Relaxed structures from a DFT study of these cases:
- the Σ3 (111)[1-10] symmetric tilt grain boundary in CsCl-type IrAl; pulled along its normal at 0 K with the lateral lattice held, 32-site bicrystal 4.2 Å across at its narrowest with boundaries 14 Å apart
- a perfect crystal of CsCl-type IrAl; pulled normal to (111) at 0 K with the lateral lattice held and no shear, in its smallest cell

They can include metastable forms, forms that only their symmetry keeps from distorting, and reference structures, such as a clean host or a free molecule. Many lattices were held, and may come from another functional. Learned potentials proposed many of the starting structures, and made any amorphous part.

A periodic cell (16 Al and 16 Ir atoms), relaxed in r2SCAN with the lattice held, which leaves a compressive stress of 0.1 GPa along z:
32
Lattice="4.2344 0 0 2.1172 3.6671 0 0 0 28.9242" pbc="T T T"
Al 3.169 0.611 0.007
Ir 3.172 3.056 1.291
Al 5.289 1.834 1.972
Ir 3.173 0.612 2.977
Al 3.174 3.057 3.793
Ir 5.291 1.835 4.669
Al 3.174 0.612 5.5
Ir 3.174 3.058 6.385
Al 5.291 1.835 7.238
Ir 3.174 0.613 8.091
Al 3.175 3.058 8.976
Ir 5.292 1.836 9.807
Al 3.175 0.614 10.683
Ir 3.176 3.059 11.5
Al 5.294 1.837 12.504
Ir 3.177 0.615 13.185
Al 3.18 3.061 14.469
Ir 3.176 0.613 15.754
Al 5.293 1.836 16.434
Ir 3.175 3.058 17.439
Al 3.174 0.613 18.256
Ir 5.291 1.836 19.132
Al 3.174 3.058 19.963
Ir 3.174 0.613 20.848
Al 5.29 1.836 21.7
Ir 3.173 3.058 22.553
Al 3.173 0.613 23.438
Ir 5.29 1.835 24.269
Al 3.172 3.057 25.145
Ir 3.172 0.613 25.962
Al 5.288 1.834 26.966
Ir 3.17 3.056 27.647

A periodic cell (16 Al and 16 Ir atoms), relaxed in r2SCAN with the lattice held, which leaves a tensile stress of 10.0 GPa along z:
32
Lattice="4.2344 0 0 2.1172 3.6671 0 0 0 29.7919" pbc="T T T"
Al 3.17 0.607 0.009
Ir 3.173 3.053 1.329
Al 5.29 1.831 2.061
Ir 3.174 0.609 3.099
Al 3.174 3.053 3.904
Ir 1.057 1.832 4.829
Al 3.175 0.609 5.674
Ir 3.175 3.054 6.58
Al 1.058 1.832 7.454
Ir 3.175 0.609 8.33
Al 3.176 3.054 9.235
Ir 1.059 1.832 10.08
Al 3.176 0.61 11.004
Ir 3.176 3.055 11.81
Al 1.06 1.833 12.849
Ir 3.177 0.611 13.58
Al 3.179 3.057 14.9
Ir 3.176 0.611 16.225
Al 1.059 1.833 16.956
Ir 3.176 3.056 17.996
Al 3.175 0.611 18.8
Ir 5.292 1.833 19.726
Al 3.174 3.055 20.57
Ir 3.174 0.61 21.476
Al 5.291 1.833 22.351
Ir 3.173 3.055 23.226
Al 3.173 0.61 24.132
Ir 5.29 1.832 24.976
Al 3.172 3.054 25.9
Ir 3.172 0.609 26.706
Al 5.288 1.831 27.745
Ir 3.171 3.053 28.476

A periodic cell (16 Al and 16 Ir atoms), relaxed in r2SCAN with the lattice held, which leaves a tensile stress of 17.4 GPa along z:
32
Lattice="4.2344 0 0 2.1172 3.6671 0 0 0 30.6596" pbc="T T T"
Al 3.17 0.615 0.007
Ir 3.174 3.063 1.369
Al 5.291 1.841 2.141
Ir 3.174 0.618 3.223
Al 3.174 3.063 4.017
Ir 5.292 1.841 4.991
Al 3.175 0.619 5.845
Ir 3.175 3.064 6.775
Al 5.293 1.842 7.669
Ir 3.176 0.62 8.562
Al 3.177 3.065 9.492
Ir 5.294 1.843 10.346
Al 3.178 0.621 11.321
Ir 3.178 3.066 12.113
Al 5.295 1.843 13.199
Ir 3.178 0.621 13.969
Al 3.179 3.066 15.339
Ir 3.176 0.617 16.699
Al 5.294 1.839 17.47
Ir 3.177 3.061 18.553
Al 3.176 0.616 19.347
Ir 5.293 1.838 20.321
Al 3.176 3.06 21.176
Ir 3.175 0.615 22.106
Al 5.292 1.837 23
Ir 3.175 3.059 23.893
Al 3.174 0.614 24.823
Ir 5.291 1.836 25.678
Al 3.173 3.059 26.651
Ir 3.173 0.614 27.445
Al 5.29 1.837 28.53
Ir 3.173 3.059 29.3

A periodic cell (16 Al and 16 Ir atoms), relaxed in r2SCAN with the lattice held, which leaves a tensile stress of 22.9 GPa along z:
32
Lattice="4.2344 0 0 2.1172 3.6671 0 0 0 31.5274" pbc="T T T"
Ir 3.173 3.061 1.416
Al 5.291 1.839 2.21
Ir 3.173 0.615 3.351
Al 3.174 3.06 4.134
Ir 5.293 1.838 5.157
Al 3.177 0.617 6.018
Ir 3.177 3.062 6.975
Al 5.296 1.84 7.885
Ir 3.179 0.618 8.795
Al 3.18 3.063 9.751
Ir 1.064 1.842 10.613
Al 3.181 0.62 11.635
Ir 3.182 3.065 12.419
Al 1.064 1.843 13.557
Ir 3.181 0.62 14.353
Al 3.185 3.066 15.763
Ir 3.18 0.623 17.179
Al 5.297 1.844 17.974
Ir 3.18 3.068 19.114
Al 3.18 0.622 19.897
Ir 5.296 1.844 20.92
Al 3.178 3.066 21.781
Ir 3.177 0.621 22.738
Al 5.294 1.843 23.648
Ir 3.176 3.065 24.559
Al 3.175 0.62 25.515
Ir 5.292 1.842 26.377
Al 3.174 3.063 27.398
Ir 3.173 0.618 28.183
Al 5.292 1.841 29.321
Ir 3.175 3.063 30.117
Al 3.173 0.616 31.524

A periodic cell (16 Al and 16 Ir atoms), relaxed in r2SCAN with the lattice held, which leaves a tensile stress of 26.8 GPa along z:
32
Lattice="4.2344 0 0 2.1172 3.6671 0 0 0 32.3951" pbc="T T T"
Ir 3.179 3.062 1.472
Al 5.296 1.84 2.272
Ir 3.177 0.617 3.481
Al 3.178 3.062 4.254
Ir 5.295 1.84 5.326
Al 3.179 0.618 6.19
Ir 3.179 3.063 7.173
Al 1.063 1.841 8.097
Ir 3.181 0.618 9.021
Al 3.181 3.063 10.004
Ir 1.065 1.841 10.869
Al 3.182 0.618 11.94
Ir 3.183 3.064 12.714
Al 1.064 1.84 13.92
Ir 3.181 0.618 14.722
Al 3.184 3.059 16.182
Ir 3.183 0.616 17.673
Al 1.066 1.838 18.471
Ir 3.185 3.061 19.685
Al 3.184 0.616 20.455
Ir 1.066 1.838 21.529
Al 3.183 3.06 22.392
Ir 3.182 0.615 23.376
Al 1.064 1.837 24.298
Ir 3.181 3.06 25.223
Al 3.18 0.615 26.205
Ir 1.062 1.837 27.07
Al 3.179 3.06 28.139
Ir 3.178 0.614 28.914
Al 1.062 1.839 30.119
Ir 3.18 3.061 30.921
Al 3.176 0.619 32.388

A periodic cell (16 Al and 16 Ir atoms), relaxed in r2SCAN with the lattice held, which leaves a tensile stress of 29.2 GPa along z:
32
Lattice="4.2344 0 0 2.1172 3.6671 0 0 0 33.2628" pbc="T T T"
Ir 3.181 3.065 1.558
Al 1.064 1.842 2.338
Ir 3.181 0.618 3.629
Al 3.18 3.063 4.385
Ir 1.063 1.841 5.507
Al 3.181 0.619 6.368
Ir 3.181 3.063 7.375
Al 1.063 1.841 8.308
Ir 3.181 0.619 9.239
Al 3.18 3.064 10.247
Ir 1.063 1.842 11.108
Al 3.181 0.62 12.23
Ir 3.181 3.064 12.986
Al 5.297 1.841 14.278
Ir 3.181 0.62 15.057
Al 3.156 3.048 16.638
Ir 3.179 0.616 18.196
Al 1.061 1.837 18.977
Ir 3.179 3.061 20.266
Al 3.18 0.616 21.022
Ir 1.063 1.838 22.144
Al 3.18 3.06 23.004
Ir 3.18 0.615 24.012
Al 1.063 1.837 24.944
Ir 3.181 3.059 25.877
Al 3.181 0.615 26.884
Ir 1.063 1.836 27.746
Al 3.18 3.059 28.865
Ir 3.18 0.614 29.623
Al 1.065 1.837 30.909
Ir 3.181 3.059 31.692
Al 3.187 0.617 33.243

A periodic cell (16 Al and 16 Ir atoms), relaxed in PBEsol with the lattice held, which leaves a tensile stress of 0.5 GPa along z:
32
Lattice="4.2298 0 0 2.1149 3.6631 0 0 0 28.8924" pbc="T T T"
Al 3.166 0.605 -0.002
Ir 3.165 3.05 1.281
Al 5.281 1.829 1.942
Ir 3.166 0.608 2.959
Al 3.167 3.05 3.781
Ir 5.282 1.83 4.651
Al 3.168 0.609 5.484
Ir 3.168 3.051 6.369
Al 5.283 1.83 7.221
Ir 3.168 0.609 8.074
Al 3.169 3.052 8.959
Ir 5.284 1.831 9.792
Al 3.17 0.61 10.662
Ir 3.17 3.052 11.484
Al 5.286 1.831 12.501
Ir 3.171 0.611 13.162
Al 3.174 3.052 14.445
Ir 3.175 0.608 15.727
Al 1.059 1.829 16.388
Ir 3.174 3.049 17.405
Al 3.173 0.607 18.227
Ir 1.058 1.828 19.097
Al 3.172 3.048 19.93
Ir 3.172 0.606 20.815
Al 1.057 1.827 21.668
Ir 3.172 3.048 22.52
Al 3.172 0.606 23.405
Ir 1.056 1.827 24.238
Al 3.171 3.048 25.108
Ir 3.17 0.605 25.93
Al 1.054 1.826 26.947
Ir 3.169 3.047 27.608

A periodic cell (16 Al and 16 Ir atoms), relaxed in PBEsol with the lattice held, which leaves a tensile stress of 10.2 GPa along z:
32
Lattice="4.2298 0 0 2.1149 3.6631 0 0 0 29.7592" pbc="T T T"
Ir 3.161 3.051 1.319
Al 5.276 1.83 2.03
Ir 3.162 0.609 3.083
Al 3.162 3.051 3.892
Ir 5.278 1.831 4.813
Al 3.163 0.61 5.658
Ir 3.163 3.052 6.564
Al 5.278 1.831 7.438
Ir 3.163 0.61 8.313
Al 3.164 3.052 9.219
Ir 5.279 1.832 10.064
Al 3.164 0.611 10.985
Ir 3.164 3.053 11.794
Al 5.28 1.833 12.847
Ir 3.165 0.612 13.557
Al 3.167 3.053 14.878
Ir 3.166 0.61 16.199
Al 5.281 1.831 16.91
Ir 3.165 3.052 17.962
Al 3.165 0.609 18.771
Ir 5.279 1.83 19.692
Al 3.164 3.051 20.537
Ir 3.164 0.609 21.443
Al 5.278 1.83 22.318
Ir 3.163 3.051 23.193
Al 3.163 0.608 24.098
Ir 5.278 1.829 24.944
Al 3.162 3.05 25.865
Ir 3.162 0.608 26.674
Al 5.276 1.829 27.726
Ir 3.161 3.049 28.437
Al 3.16 0.608 29.756

A periodic cell (16 Al and 16 Ir atoms), relaxed in PBEsol with the lattice held, which leaves a tensile stress of 17.4 GPa along z:
32
Lattice="4.2298 0 0 2.1149 3.6631 0 0 0 30.6259" pbc="T T T"
Al 3.158 0.606 0.001
Ir 3.159 3.049 1.363
Al 5.274 1.828 2.115
Ir 3.159 0.607 3.212
Al 3.159 3.049 4.008
Ir 5.275 1.828 4.98
Al 3.16 0.607 5.834
Ir 3.161 3.049 6.764
Al 5.276 1.829 7.658
Ir 3.161 0.608 8.551
Al 3.162 3.05 9.481
Ir 5.277 1.829 10.336
Al 3.163 0.609 11.308
Ir 3.163 3.051 12.104
Al 5.278 1.83 13.2
Ir 3.163 0.609 13.953
Al 3.165 3.052 15.313
Ir 3.164 0.609 16.676
Al 5.278 1.83 17.428
Ir 3.164 3.051 18.525
Al 3.163 0.609 19.321
Ir 5.278 1.83 20.293
Al 3.162 3.05 21.147
Ir 3.162 0.608 22.077
Al 5.276 1.829 22.971
Ir 3.161 3.05 23.864
Al 3.16 0.607 24.794
Ir 5.275 1.828 25.649
Al 3.16 3.049 26.621
Ir 3.159 0.607 27.417
Al 5.274 1.828 28.513
Ir 3.159 3.049 29.266

A periodic cell (16 Al and 16 Ir atoms), relaxed in PBEsol with the lattice held, which leaves a tensile stress of 22.7 GPa along z:
32
Lattice="4.2298 0 0 2.1149 3.6631 0 0 0 31.4927" pbc="T T T"
Ir 3.159 3.046 1.401
Al 5.274 1.824 2.182
Ir 3.159 0.603 3.331
Al 3.159 3.045 4.119
Ir 5.275 1.825 5.138
Al 3.16 0.604 6.001
Ir 3.161 3.046 6.957
Al 5.276 1.825 7.868
Ir 3.161 0.604 8.778
Al 3.162 3.047 9.735
Ir 5.277 1.826 10.596
Al 3.163 0.605 11.618
Ir 3.163 3.048 12.404
Al 5.276 1.826 13.556
Ir 3.162 0.604 14.335
Al 3.162 3.049 15.745
Ir 3.161 0.607 17.149
Al 5.276 1.827 17.93
Ir 3.162 3.048 19.077
Al 3.161 0.606 19.865
Ir 5.275 1.826 20.885
Al 3.16 3.047 21.747
Ir 3.16 0.605 22.703
Al 5.275 1.826 23.614
Ir 3.16 3.046 24.524
Al 3.159 0.604 25.482
Ir 5.273 1.825 26.343
Al 3.158 3.046 27.364
Ir 3.158 0.603 28.152
Al 5.274 1.825 29.301
Ir 3.159 3.046 30.081
Al 3.157 0.602 31.487

A periodic cell (16 Al and 16 Ir atoms), relaxed in PBEsol with the lattice held, which leaves a tensile stress of 26.5 GPa along z:
32
Lattice="4.2298 0 0 2.1149 3.6631 0 0 0 32.3595" pbc="T T T"
Ir 3.164 3.048 1.452
Al 5.278 1.827 2.243
Ir 3.162 0.605 3.458
Al 3.163 3.047 4.235
Ir 5.278 1.827 5.307
Al 3.163 0.606 6.171
Ir 3.163 3.048 7.156
Al 5.279 1.827 8.081
Ir 3.164 0.606 9.006
Al 3.164 3.049 9.991
Ir 5.28 1.828 10.855
Al 3.165 0.607 11.927
Ir 3.165 3.049 12.704
Al 5.279 1.827 13.919
Ir 3.163 0.606 14.71
Al 3.164 3.049 16.174
Ir 3.163 0.605 17.632
Al 5.278 1.827 18.424
Ir 3.166 3.049 19.638
Al 3.165 0.607 20.415
Ir 5.28 1.827 21.486
Al 3.164 3.048 22.351
Ir 3.164 0.606 23.336
Al 5.279 1.827 24.261
Ir 3.164 3.048 25.186
Al 3.163 0.606 26.171
Ir 5.278 1.827 27.036
Al 3.163 3.048 28.107
Ir 3.163 0.605 28.884
Al 5.279 1.827 30.098
Ir 3.165 3.048 30.889
Al 3.163 0.606 32.348

A periodic cell (16 Al and 16 Ir atoms), relaxed in PBEsol with the lattice held, which leaves a tensile stress of 29.1 GPa along z:
32
Lattice="4.2298 0 0 2.1149 3.6631 0 0 0 33.2263" pbc="T T T"
Ir 3.168 3.043 1.518
Al 1.052 1.823 2.305
Ir 3.166 0.603 3.592
Al 3.166 3.045 4.358
Ir 5.281 1.825 5.478
Al 3.166 0.604 6.343
Ir 3.166 3.047 7.353
Al 5.281 1.825 8.29
Ir 3.166 0.605 9.226
Al 3.166 3.046 10.239
Ir 5.281 1.825 11.103
Al 3.167 0.604 12.226
Ir 3.166 3.046 12.99
Al 5.281 1.823 14.281
Ir 3.167 0.602 15.065
Al 3.159 3.043 16.602
Ir 3.166 0.601 18.133
Al 5.28 1.822 18.919
Ir 3.166 3.043 20.207
Al 3.166 0.601 20.973
Ir 5.281 1.822 22.094
Al 3.165 3.043 22.958
Ir 3.166 0.601 23.969
Al 5.281 1.822 24.906
Ir 3.166 3.043 25.843
Al 3.166 0.601 26.855
Ir 5.281 1.822 27.719
Al 3.166 3.043 28.838
Ir 3.166 0.601 29.605
Al 1.052 1.822 30.892
Ir 3.167 3.043 31.68
Al 3.166 0.603 33.208

A periodic cell (16 Al and 16 Ir atoms), relaxed in PBEsol with the lattice held, which leaves a tensile stress of 29.8 GPa along z:
32
Lattice="4.2298 0 0 2.1149 3.6631 0 0 0 33.6596" pbc="T T T"
Ir 3.167 3.043 1.588
Al 1.053 1.823 2.354
Ir 3.168 0.6 3.685
Al 3.167 3.042 4.44
Ir 1.052 1.822 5.585
Al 3.167 0.601 6.446
Ir 3.167 3.042 7.47
Al 1.052 1.822 8.407
Ir 3.167 0.6 9.348
Al 3.167 3.042 10.37
Ir 1.052 1.822 11.233
Al 3.167 0.6 12.374
Ir 3.167 3.043 13.132
Al 1.051 1.821 14.452
Ir 3.166 0.601 15.224
Al 3.158 3.035 16.813
Ir 3.164 0.602 18.41
Al 5.279 1.822 19.179
Ir 3.166 3.045 20.506
Al 3.166 0.603 21.262
Ir 5.281 1.824 22.406
Al 3.166 3.045 23.268
Ir 3.167 0.604 24.291
Al 5.282 1.825 25.23
Ir 3.167 3.046 26.17
Al 3.168 0.604 27.193
Ir 5.282 1.825 28.055
Al 3.168 3.046 29.198
Ir 3.168 0.604 29.956
Al 1.055 1.825 31.278
Ir 3.169 3.045 32.049
Al 3.182 0.613 33.636

A periodic cell (16 Al and 16 Ir atoms), relaxed in RPBE with the lattice held, which leaves a tensile stress of 0.1 GPa along z:
32
Lattice="4.2865 0 0 2.1433 3.7122 0 0 0 29.2799" pbc="T T T"
Al 3.208 0.611 0.004
Ir 3.207 3.087 1.306
Al 5.351 1.85 1.977
Ir 3.209 0.613 3.011
Al 3.209 3.088 3.837
Ir 5.353 1.851 4.723
Al 3.21 0.614 5.564
Ir 3.211 3.089 6.461
Al 5.354 1.851 7.323
Ir 3.211 0.614 8.186
Al 3.211 3.088 9.083
Ir 5.354 1.851 9.924
Al 3.211 0.614 10.811
Ir 3.211 3.088 11.636
Al 1.069 1.851 12.671
Ir 3.212 0.614 13.342
Al 3.214 3.089 14.644
Ir 3.214 0.615 15.946
Al 1.07 1.852 16.617
Ir 3.213 3.089 17.651
Al 3.213 0.614 18.477
Ir 1.069 1.852 19.363
Al 3.212 3.089 20.204
Ir 3.212 0.614 21.1
Al 5.355 1.852 21.963
Ir 3.212 3.089 22.826
Al 3.211 0.614 23.723
Ir 5.354 1.85 24.564
Al 3.211 3.088 25.45
Ir 3.21 0.612 26.276
Al 5.353 1.849 27.31
Ir 3.209 3.086 27.981

A periodic cell (16 Al and 16 Ir atoms), relaxed in RPBE with the lattice held, which leaves a tensile stress of 8.7 GPa along z:
32
Lattice="4.2865 0 0 2.1433 3.7122 0 0 0 30.1583" pbc="T T T"
Al 3.207 0.611 0.003
Ir 3.207 3.086 1.346
Al 5.351 1.848 2.066
Ir 3.208 0.611 3.139
Al 3.209 3.086 3.95
Ir 5.352 1.848 4.889
Al 3.209 0.611 5.741
Ir 3.209 3.086 6.659
Al 5.353 1.849 7.543
Ir 3.209 0.611 8.428
Al 3.209 3.086 9.346
Ir 5.353 1.849 10.198
Al 3.21 0.612 11.137
Ir 3.21 3.087 11.948
Al 1.068 1.85 13.019
Ir 3.211 0.613 13.741
Al 3.212 3.087 15.08
Ir 3.211 0.611 16.425
Al 1.068 1.849 17.145
Ir 3.21 3.086 18.219
Al 3.21 0.611 19.029
Ir 5.353 1.849 19.968
Al 3.21 3.086 20.82
Ir 3.21 0.611 21.738
Al 5.353 1.849 22.622
Ir 3.21 3.086 23.507
Al 3.21 0.611 24.425
Ir 5.353 1.849 25.277
Al 3.209 3.086 26.216
Ir 3.209 0.611 27.027
Al 5.352 1.848 28.099
Ir 3.209 3.086 28.82

A periodic cell (16 Al and 16 Ir atoms), relaxed in RPBE with the lattice held, which leaves a tensile stress of 15.0 GPa along z:
32
Lattice="4.2865 0 0 2.1433 3.7122 0 0 0 31.0367" pbc="T T T"
Al 3.21 0.604 -0.001
Ir 3.211 3.081 1.384
Al 1.068 1.843 2.143
Ir 3.212 0.606 3.265
Al 3.212 3.081 4.061
Ir 1.069 1.844 5.053
Al 3.213 0.607 5.914
Ir 3.213 3.082 6.856
Al 1.07 1.844 7.759
Ir 3.214 0.607 8.662
Al 3.215 3.082 9.604
Ir 1.072 1.845 10.465
Al 3.215 0.608 11.456
Ir 3.216 3.083 12.253
Al 1.072 1.845 13.373
Ir 3.216 0.608 14.134
Al 3.216 3.084 15.513
Ir 3.216 0.609 16.902
Al 1.072 1.846 17.661
Ir 3.216 3.083 18.784
Al 3.215 0.608 19.58
Ir 1.072 1.846 20.571
Al 3.214 3.083 21.432
Ir 3.214 0.608 22.374
Al 1.07 1.845 23.277
Ir 3.213 3.082 24.18
Al 3.213 0.607 25.123
Ir 1.069 1.844 25.984
Al 3.212 3.081 26.975
Ir 3.212 0.606 27.772
Al 1.069 1.844 28.892
Ir 3.212 3.081 29.652

A periodic cell (16 Al and 16 Ir atoms), relaxed in RPBE with the lattice held, which leaves a tensile stress of 19.6 GPa along z:
32
Lattice="4.2865 0 0 2.1433 3.7122 0 0 0 31.9151" pbc="T T T"
Al 3.21 0.607 0.002
Ir 3.212 3.083 1.433
Al 1.068 1.845 2.216
Ir 3.211 0.607 3.398
Al 3.211 3.082 4.181
Ir 1.068 1.845 5.225
Al 3.212 0.608 6.091
Ir 3.212 3.083 7.06
Al 1.069 1.846 7.979
Ir 3.213 0.609 8.899
Al 3.213 3.083 9.868
Ir 1.071 1.846 10.734
Al 3.215 0.609 11.777
Ir 3.215 3.084 12.561
Al 1.071 1.846 13.742
Ir 3.214 0.609 14.525
Al 3.214 3.084 15.953
Ir 3.213 0.609 17.39
Al 1.07 1.846 18.172
Ir 3.215 3.084 19.355
Al 3.214 0.609 20.138
Ir 1.071 1.846 21.182
Al 3.213 3.083 22.048
Ir 3.213 0.608 23.017
Al 1.069 1.845 23.936
Ir 3.212 3.083 24.856
Al 3.212 0.608 25.825
Ir 1.068 1.845 26.691
Al 3.211 3.082 27.735
Ir 3.21 0.607 28.518
Al 1.068 1.844 29.7
Ir 3.211 3.082 30.482

A periodic cell (16 Al and 16 Ir atoms), relaxed in RPBE with the lattice held, which leaves a tensile stress of 22.8 GPa along z:
32
Lattice="4.2865 0 0 2.1433 3.7122 0 0 0 32.7935" pbc="T T T"
Ir 3.209 3.087 1.488
Al 5.352 1.85 2.275
Ir 3.208 0.612 3.531
Al 3.208 3.087 4.301
Ir 5.352 1.849 5.399
Al 3.209 0.612 6.266
Ir 3.209 3.087 7.264
Al 5.352 1.849 8.196
Ir 3.209 0.612 9.129
Al 3.209 3.087 10.126
Ir 5.353 1.85 10.993
Al 3.21 0.612 12.091
Ir 3.211 3.087 12.862
Al 5.352 1.85 14.117
Ir 3.209 0.612 14.904
Al 3.211 3.088 16.396
Ir 3.208 0.612 17.886
Al 5.352 1.85 18.674
Ir 3.211 3.088 19.928
Al 3.21 0.613 20.698
Ir 5.354 1.85 21.797
Al 3.21 3.087 22.663
Ir 3.21 0.613 23.661
Al 5.353 1.85 24.593
Ir 3.209 3.087 25.526
Al 3.209 0.612 26.524
Ir 5.352 1.85 27.391
Al 3.209 3.087 28.487
Ir 3.208 0.612 29.259
Al 5.353 1.85 30.509
Ir 3.21 3.087 31.299
Al 3.21 0.616 32.784

A periodic cell (16 Al and 16 Ir atoms), relaxed in RPBE with the lattice held, which leaves a tensile stress of 24.9 GPa along z:
32
Lattice="4.2865 0 0 2.1433 3.7122 0 0 0 33.6719" pbc="T T T"
Ir 3.208 3.089 1.571
Al 5.351 1.851 2.34
Ir 3.206 0.611 3.683
Al 3.206 3.086 4.434
Ir 5.349 1.848 5.59
Al 3.206 0.611 6.451
Ir 3.206 3.086 7.479
Al 5.349 1.849 8.418
Ir 3.206 0.611 9.361
Al 3.206 3.086 10.384
Ir 5.349 1.849 11.249
Al 3.207 0.612 12.397
Ir 3.207 3.086 13.154
Al 5.349 1.85 14.485
Ir 3.206 0.613 15.261
Al 3.199 3.085 16.829
Ir 3.207 0.613 18.402
Al 5.35 1.85 19.177
Ir 3.207 3.088 20.512
Al 3.207 0.613 21.266
Ir 5.351 1.85 22.418
Al 3.207 3.088 23.282
Ir 3.208 0.613 24.307
Al 5.351 1.85 25.249
Ir 3.207 3.087 26.191
Al 3.207 0.613 27.216
Ir 5.35 1.85 28.08
Al 3.207 3.087 29.23
Ir 3.207 0.612 29.986
Al 5.351 1.85 31.318
Ir 3.206 3.088 32.094
Al 3.216 0.615 33.649

A periodic cell (16 Al and 16 Ir atoms), relaxed in RPBE with the lattice held, which leaves a tensile stress of 25.2 GPa along z:
32
Lattice="4.2865 0 0 2.1433 3.7122 0 0 0 33.8915" pbc="T T T"
Ir 3.212 3.087 1.599
Al 1.069 1.851 2.361
Ir 3.21 0.614 3.721
Al 3.21 3.088 4.469
Ir 5.353 1.85 5.636
Al 3.21 0.613 6.496
Ir 3.208 3.087 7.528
Al 5.352 1.85 8.469
Ir 3.209 0.612 9.413
Al 3.209 3.087 10.444
Ir 5.352 1.85 11.305
Al 3.209 0.613 12.47
Ir 3.209 3.088 13.218
Al 5.352 1.852 14.578
Ir 3.209 0.616 15.342
Al 3.199 3.078 16.955
Ir 3.211 0.613 18.539
Al 5.353 1.85 19.309
Ir 3.209 3.089 20.658
Al 3.21 0.614 21.41
Ir 5.352 1.851 22.57
Al 3.209 3.089 23.434
Ir 3.209 0.614 24.463
Al 5.352 1.851 25.408
Ir 3.209 3.088 26.349
Al 3.209 0.613 27.382
Ir 5.352 1.851 28.242
Al 3.208 3.088 29.408
Ir 3.209 0.613 30.156
Al 5.353 1.852 31.514
Ir 3.208 3.088 32.277
Al 3.233 0.63 33.879
